Relaxed surfaces of Bi2S2Se (Pnma)

Miller indices refer to the conventional cell with roughly a = 11.3 Å, b = 4.0 Å, c = 11.3 Å. A slab's termination, or an adsorbate's site, needn't be the most stable one. Unless it was free, the lattice is the bulk crystal's, which may come from another functional.

A (100) slab with CO added as an adsorbate (16 Bi, 1 C, 1 O, 16 S and 8 Se atoms), relaxed in r2SCAN+rVV10 with the first 20 atoms held:
42
Lattice="8.0547 0 0 0 11.1841 0 0 0 25.3669" pbc="T T F"
Se 3.021 9.036 5.857
Se 7.048 9.036 5.857
Bi 1.007 10.747 6.784
Bi 5.034 10.747 6.784
S 1.007 6.108 6.992
S 5.034 6.108 6.992
S 3.021 1.473 8.019
S 7.048 1.473 8.019
Bi 3.021 7.346 8.172
Bi 7.048 7.346 8.172
Bi 1.007 3.635 8.724
Bi 5.034 3.635 8.724
S 1.007 9.703 9.099
S 5.034 9.703 9.099
S 3.021 4.957 9.902
S 7.048 4.957 9.902
Bi 3.021 0.318 10.361
Bi 7.048 0.318 10.361
Se 1.007 2.193 11.093
Se 5.034 2.193 11.093
Se 3.034 7.764 11.7
Se 7.062 7.764 11.7
Bi 1.021 5.885 12.49
Bi 5.05 5.886 12.49
S 1.021 10.563 12.915
S 5.049 10.563 12.915
S 7.06 4.11 13.749
S 3.033 4.113 13.751
Bi 3.034 9.209 14.069
Bi 7.062 9.209 14.07
Bi 1.019 1.737 14.663
Bi 5.048 1.737 14.664
S 1.021 7.072 14.816
S 5.048 7.072 14.816
S 3.033 0.501 15.837
S 7.061 0.501 15.839
Bi 3.034 5.155 16.066
Bi 7.062 5.158 16.063
Se 1.021 3.446 16.984
Se 5.048 3.446 16.984
O 7.059 5.537 19.499
C 7.066 4.674 20.227

A (100) slab (16 Bi, 16 S and 8 Se atoms), relaxed in r2SCAN+rVV10 with the first 20 atoms held:
40
Lattice="8.0547 0 0 0 11.1841 0 0 0 25.3669" pbc="T T F"
Se 3.021 9.036 5.857
Se 7.048 9.036 5.857
Bi 1.007 10.747 6.784
Bi 5.034 10.747 6.784
S 1.007 6.108 6.992
S 5.034 6.108 6.992
S 3.021 1.473 8.019
S 7.048 1.473 8.019
Bi 3.021 7.346 8.172
Bi 7.048 7.346 8.172
Bi 1.007 3.635 8.724
Bi 5.034 3.635 8.724
S 1.007 9.703 9.099
S 5.034 9.703 9.099
S 3.021 4.957 9.902
S 7.048 4.957 9.902
Bi 3.021 0.318 10.361
Bi 7.048 0.318 10.361
Se 1.007 2.193 11.093
Se 5.034 2.193 11.093
Se 3.034 7.764 11.7
Se 7.062 7.764 11.7
Bi 1.021 5.885 12.49
Bi 5.05 5.886 12.49
S 1.021 10.563 12.915
S 5.049 10.563 12.915
S 7.06 4.11 13.749
S 3.033 4.113 13.751
Bi 3.034 9.209 14.069
Bi 7.062 9.209 14.07
Bi 1.019 1.737 14.663
Bi 5.048 1.737 14.664
S 1.021 7.072 14.816
S 5.048 7.072 14.816
S 3.033 0.501 15.837
S 7.061 0.501 15.839
Bi 3.034 5.155 16.066
Bi 7.062 5.158 16.063
Se 1.021 3.446 16.984
Se 5.048 3.446 16.984

A (100) slab (16 Bi, 16 S and 8 Se atoms), relaxed in HSE06+D4 with the first 20 atoms held:
40
Lattice="8.0547 0 0 0 11.1841 0 0 0 25.3669" pbc="T T F"
Se 3.021 9.036 5.857
Se 7.048 9.036 5.857
Bi 1.007 10.747 6.784
Bi 5.034 10.747 6.784
S 1.007 6.108 6.992
S 5.034 6.108 6.992
S 3.021 1.473 8.019
S 7.048 1.473 8.019
Bi 3.021 7.346 8.172
Bi 7.048 7.346 8.172
Bi 1.007 3.635 8.724
Bi 5.034 3.635 8.724
S 1.007 9.703 9.099
S 5.034 9.703 9.099
S 3.021 4.957 9.902
S 7.048 4.957 9.902
Bi 3.021 0.318 10.361
Bi 7.048 0.318 10.361
Se 1.007 2.193 11.093
Se 5.034 2.193 11.093
Se 3.021 7.774 11.608
Se 7.048 7.774 11.608
Bi 1.007 5.907 12.381
Bi 5.034 5.907 12.381
S 1.007 10.542 12.812
S 5.034 10.542 12.812
S 3.021 4.148 13.599
S 7.048 4.148 13.599
Bi 3.021 9.21 13.948
Bi 7.048 9.21 13.948
Bi 1.007 1.772 14.484
Bi 5.034 1.772 14.484
S 1.007 7.082 14.687
S 5.034 7.082 14.687
S 3.021 0.552 15.637
S 7.048 0.552 15.637
Bi 3.021 5.166 15.902
Bi 7.048 5.166 15.902
Se 1.007 3.46 16.785
Se 5.034 3.46 16.785

A (100) slab with CO added as an adsorbate (16 Bi, 1 C, 1 O, 16 S and 8 Se atoms), relaxed in HSE06+D4 with the first 20 atoms held:
42
Lattice="8.0547 0 0 0 11.1841 0 0 0 25.3669" pbc="T T F"
Se 3.021 9.036 5.857
Se 7.048 9.036 5.857
Bi 1.007 10.747 6.784
Bi 5.034 10.747 6.784
S 1.007 6.108 6.992
S 5.034 6.108 6.992
S 3.021 1.473 8.019
S 7.048 1.473 8.019
Bi 3.021 7.346 8.172
Bi 7.048 7.346 8.172
Bi 1.007 3.635 8.724
Bi 5.034 3.635 8.724
S 1.007 9.703 9.099
S 5.034 9.703 9.099
S 3.021 4.957 9.902
S 7.048 4.957 9.902
Bi 3.021 0.318 10.361
Bi 7.048 0.318 10.361
Se 1.007 2.193 11.093
Se 5.034 2.193 11.093
Se 3.026 7.776 11.61
Se 7.053 7.776 11.611
Bi 1.014 5.909 12.383
Bi 5.042 5.908 12.382
S 1.01 10.543 12.815
S 5.039 10.542 12.815
S 7.053 4.148 13.6
S 3.026 4.151 13.604
Bi 3.024 9.214 13.951
Bi 7.052 9.214 13.953
Bi 1.011 1.778 14.487
Bi 5.039 1.778 14.486
S 1.012 7.081 14.69
S 5.039 7.081 14.689
S 3.025 0.555 15.637
S 7.052 0.555 15.638
Bi 3.025 5.171 15.904
Bi 7.052 5.173 15.9
Se 1.011 3.463 16.787
Se 5.038 3.462 16.786
O 7.008 5.482 19.382
C 6.932 4.66 20.145
